Relaxed structures from a DFT study of the aqueous oxidation of the Si-Si bond of Si(SiH3)(PH2)(OH)-SiH3 (a cluster model of silicon with phosphorus) by peracetic acid; 3 further explicit waters, multistep oxidation

They can include metastable forms and fragments. Learned potentials proposed many of the starting structures.

The reactants' complex (2 C, 19 H, 7 O, 1 P and 3 Si atoms, singlet), relaxed in B3LYP-D4 in a continuum of water:
32
pbc="F F F"
O -0.111 -1.319 -0.724
Si -1.326 -0.254 -1.153
Si -0.84 0.528 -3.31
P -1.386 1.448 0.36
Si -3.424 -1.316 -1.033
O 2.447 -0.765 -0.87
O 2.387 0.657 -1.002
C 2.476 1.312 0.178
C 2.522 2.791 -0.049
O 2.53 0.754 1.254
O 2.431 -1.903 2.162
O -0.197 -2.478 1.605
O -1.759 -0.686 3.036
H -0.183 -1.789 0.173
H -1.939 1.432 -3.741
H 0.434 1.292 -3.313
H -0.731 -0.588 -4.288
H -0.391 2.269 -0.228
H -2.492 2.107 -0.239
H -3.454 -2.515 -1.913
H -3.709 -1.747 0.362
H -4.493 -0.379 -1.468
H -1.394 -0.433 3.898
H 1.92 3.287 0.724
H 2.167 3.062 -1.051
H 3.57 3.116 0.063
H 2.507 -1.005 1.771
H 2.632 -1.783 3.103
H 1.467 -1.008 -0.847
H -0.742 -1.882 2.172
H -1.656 0.111 2.48
H 0.737 -2.318 1.888

The products' complex (2 C, 19 H, 7 O, 1 P and 3 Si atoms, singlet), relaxed in B3LYP-D4 in a continuum of water:
32
pbc="F F F"
O 1.457 1.593 -0.378
Si 0.329 1.626 0.829
Si -1.666 2.678 0.147
P 1.347 2.784 2.488
Si 0.295 -1.235 2.196
O -0.048 0.093 1.286
O -1.665 -0.196 -1.739
C -1.77 -1.186 -1.016
C -3.002 -1.471 -0.209
O -0.808 -2.076 -0.858
O 1.556 -1.742 -1.998
O 3.311 -0.493 -0.347
O 0.664 0.778 -2.78
H 1.165 -0.063 -2.798
H -1.778 3.998 0.825
H -2.852 1.866 0.522
H -1.681 2.917 -1.319
H 0.369 2.447 3.464
H 2.231 1.724 2.834
H 1.334 -2.058 1.534
H 0.789 -0.811 3.528
H -0.945 -2.025 2.359
H 1.16 1.341 -1.305
H -3.14 -2.548 -0.054
H -3.881 -1.027 -0.692
H -2.873 -0.995 0.777
H 1.911 -2.558 -2.382
H 0.05 -1.86 -1.343
H 3.384 -0.865 0.545
H 2.742 0.304 -0.248
H 2.243 -1.406 -1.364
H -0.231 0.466 -2.504

An intermediate (2 C, 19 H, 7 O, 1 P and 3 Si atoms, singlet), relaxed in B3LYP-D4 in a continuum of water:
32
pbc="F F F"
O 1.313 1.338 -0.269
Si 0.134 1.32 0.986
Si -1.999 2.173 0.453
P 0.847 3.46 1.908
Si 0.477 0.337 3.115
O -0.298 -0.421 0.478
O -0.684 -0.495 -0.932
C -1.572 -1.457 -1.211
C -2.19 -2.226 -0.093
O -1.797 -1.629 -2.404
O 1.622 -2.33 0.059
O 2.205 -0.567 -1.72
O 0.61 -0.894 -3.721
H -0.277 -1.144 -3.376
H -3.048 1.141 0.223
H -1.929 3.009 -0.781
H -2.49 3.065 1.541
H 2.253 3.287 1.767
H 0.714 4.246 0.726
H 1.808 0.747 3.649
H -0.552 0.881 4.046
H 0.409 -1.148 3.201
H 1.837 2.153 -0.307
H -2.948 -2.905 -0.5
H -2.633 -1.537 0.639
H -1.41 -2.8 0.429
H 0.935 -1.727 0.433
H 2.289 -2.434 0.756
H 1.85 0.239 -1.188
H 1.579 -0.714 -2.52
H 2.071 -1.351 -1.076
H 0.874 -1.618 -4.31

A reactant or product on its own (9 H, 2 O, 1 P and 3 Si atoms, singlet), relaxed in B3LYP-D4 in a continuum of water:
15
pbc="F F F"
O -1.572 -1.232 1.313
Si -0.585 -0.201 0.475
Si 0.96 0.62 2.033
P -1.855 1.36 -0.564
O 0.208 -1.034 -0.698
Si 0.874 -1.122 -2.201
H -2.348 -1.607 0.868
H 1.912 1.525 1.337
H 1.731 -0.484 2.667
H 0.262 1.39 3.096
H -2.066 2.126 0.615
H -0.737 2.121 -1.006
H 0.154 -0.213 -3.125
H 0.762 -2.52 -2.678
H 2.302 -0.729 -2.132
